Relaxed structures: Im-3m Li(111) on Pm-3m NbRh3(111)

4 cells of Li(111) on 3 of NbRh3(111), with [1-10] along [1-21]; the film is strained by −3.8% and −3.8% in the plane and +2.5% along its normal. The learned potential PET-MAD placed the film on the substrate, for up to three pairs of terminations. DFT then relaxed up to 6 Å on each side of the interface, with the rest of the substrate held and the rest of the film rigid, and the same atoms of each slab alone.

The interface (Li48Nb18Rh54), relaxed in r2SCAN+rVV10:
120
Lattice="0 9.4542 0 -8.1876 -4.7271 0 0 0 38.4" pbc="T T F"
Rh -8.186 -3.129 7.46
Rh -6.844 -0.794 7.458
Rh -4.079 -0.799 7.458
Rh -1.385 -0.794 7.458
Rh -5.457 1.598 7.46
Rh -6.808 3.929 7.458
Rh -4.115 3.933 7.458
Rh -1.35 3.929 7.458
Rh -2.728 6.325 7.46
Nb -5.457 -3.15 7.558
Nb -8.187 1.577 7.558
Nb -2.728 1.577 7.558
Nb -2.734 -1.573 9.561
Nb -5.463 3.155 9.561
Nb -0.005 3.155 9.561
Rh -6.828 -3.939 9.665
Rh -5.46 -1.572 9.665
Rh -6.822 0.787 9.665
Rh -4.098 0.788 9.665
Rh -1.364 0.787 9.665
Rh -2.73 3.155 9.665
Rh -4.093 5.514 9.665
Rh -1.369 5.515 9.665
Rh -0.001 7.882 9.665
Rh -6.823 -2.364 11.885
Rh -4.094 -2.364 11.885
Nb -5.458 0 11.885
Rh -2.729 0 11.885
Nb 0 0 11.885
Rh -6.823 2.364 11.885
Rh -4.094 2.364 11.885
Rh -1.365 2.364 11.885
Rh -5.458 4.727 11.885
Nb -2.729 4.727 11.885
Rh 0 4.727 11.885
Rh -1.365 7.091 11.885
Nb -5.463 -3.149 14.042
Nb -2.732 1.578 14.042
Nb -0.004 6.304 14.041
Rh -6.83 -0.788 14.096
Rh -4.092 -0.791 14.095
Rh -1.372 -0.786 14.095
Rh -5.463 1.579 14.094
Rh -0.004 1.581 14.096
Rh -6.821 3.939 14.094
Rh -4.099 3.939 14.094
Rh -1.361 3.937 14.097
Rh -2.732 6.308 14.095
Rh -5.454 -1.585 16.302
Rh -6.828 0.79 16.299
Rh -4.082 0.786 16.292
Rh -1.372 0.79 16.299
Rh -2.725 3.145 16.305
Rh -6.816 5.513 16.305
Rh -4.101 5.521 16.287
Rh -1.357 5.517 16.301
Rh 0.001 7.869 16.291
Nb -8.184 -1.579 16.451
Nb -5.454 3.148 16.466
Nb -2.725 7.875 16.504
Nb -5.439 0.002 18.349
Nb -2.745 4.75 18.347
Nb -0.019 9.434 18.349
Rh -6.822 -2.36 18.559
Rh -2.729 0.031 18.579
Rh -4.084 2.343 18.55
Rh -6.832 2.367 18.552
Rh -1.345 2.361 18.566
Rh -5.439 4.731 18.553
Rh 0 4.708 18.559
Rh -4.118 7.067 18.577
Rh -1.321 7.067 18.579
Li -2.725 7.871 20.456
Li -6.963 0.881 20.567
Li -2.764 3.004 20.569
Li -5.462 3.145 20.589
Li -6.682 5.559 20.562
Li -5.457 -1.602 20.791
Li -1.391 0.806 20.797
Li -1.346 5.526 20.793
Li -8.18 -1.574 20.85
Li -4.12 0.776 21.144
Li -8.173 3.196 21.178
Li -4.066 5.51 21.167
Li -6.875 -3.81 23.137
Li -2.676 -1.488 23.077
Li -6.72 0.765 23.138
Li -2.501 3.301 23.132
Li -5.35 3.258 23.549
Li -1.223 5.684 23.743
Li -5.362 -1.55 23.752
Li -1.361 0.867 23.761
Li -4.042 0.91 24.733
Li -8.044 3.266 24.745
Li -4.007 5.575 24.716
Li -8.101 -1.473 24.805
Li -6.724 -3.828 25.971
Li -2.631 -1.464 25.971
Li -6.724 0.9 25.971
Li -2.631 3.263 25.971
Li -5.357 -1.464 26.881
Li -1.264 0.899 26.881
Li -5.357 3.263 26.881
Li -1.264 5.626 26.881
Li -8.086 -1.464 28.005
Li -3.992 0.9 28.005
Li -8.086 3.263 28.005
Li -3.992 5.627 28.005
Li -6.722 -3.829 29.036
Li -2.628 -1.465 29.036
Li -6.722 0.899 29.036
Li -2.628 3.262 29.036
Li -5.356 -1.463 29.76
Li -1.262 0.9 29.76
Li -5.356 3.264 29.76
Li -1.262 5.628 29.76
Li -8.084 -1.464 31.135
Li -3.991 0.9 31.135
Li -8.084 3.263 31.135
Li -3.991 5.627 31.135

The strained slab of Im-3m Li(111) alone (Li48), relaxed in r2SCAN+rVV10:
48
Lattice="0 9.4542 0 -8.1876 -4.7271 0 0 0 25.6" pbc="T T F"
Li -6.75 -3.788 7.001
Li -2.679 -1.426 6.997
Li -6.723 0.827 7.003
Li -2.626 3.2 7.01
Li -1.26 0.873 8.341
Li -5.393 3.252 8.272
Li -1.297 5.636 8.277
Li -5.357 -1.479 8.355
Li -8.11 -1.465 9.035
Li -4.008 0.898 9.049
Li -4.018 5.588 9.044
Li -8.102 3.232 9.062
Li -6.749 -3.841 10.164
Li -2.657 -1.493 10.164
Li -6.74 0.87 10.164
Li -2.641 3.243 10.158
Li -5.376 -1.485 11.289
Li -1.29 0.876 11.281
Li -5.372 3.248 11.252
Li -1.28 5.609 11.261
Li -8.104 -1.483 12.203
Li -4.013 0.886 12.209
Li -8.096 3.248 12.213
Li -4.006 5.609 12.207
Li -6.736 -3.846 13.335
Li -2.642 -1.482 13.335
Li -6.736 0.881 13.335
Li -2.642 3.245 13.335
Li -5.369 -1.483 14.245
Li -1.275 0.881 14.245
Li -5.369 3.244 14.245
Li -1.275 5.608 14.245
Li -8.097 -1.482 15.369
Li -4.004 0.881 15.369
Li -8.097 3.245 15.369
Li -4.004 5.609 15.369
Li -6.733 -3.847 16.4
Li -2.639 -1.483 16.4
Li -6.733 0.88 16.4
Li -2.639 3.244 16.4
Li -5.368 -1.482 17.124
Li -1.274 0.882 17.124
Li -5.368 3.246 17.124
Li -1.274 5.609 17.124
Li -8.096 -1.482 18.499
Li -4.002 0.881 18.499
Li -8.096 3.245 18.499
Li -4.002 5.608 18.499
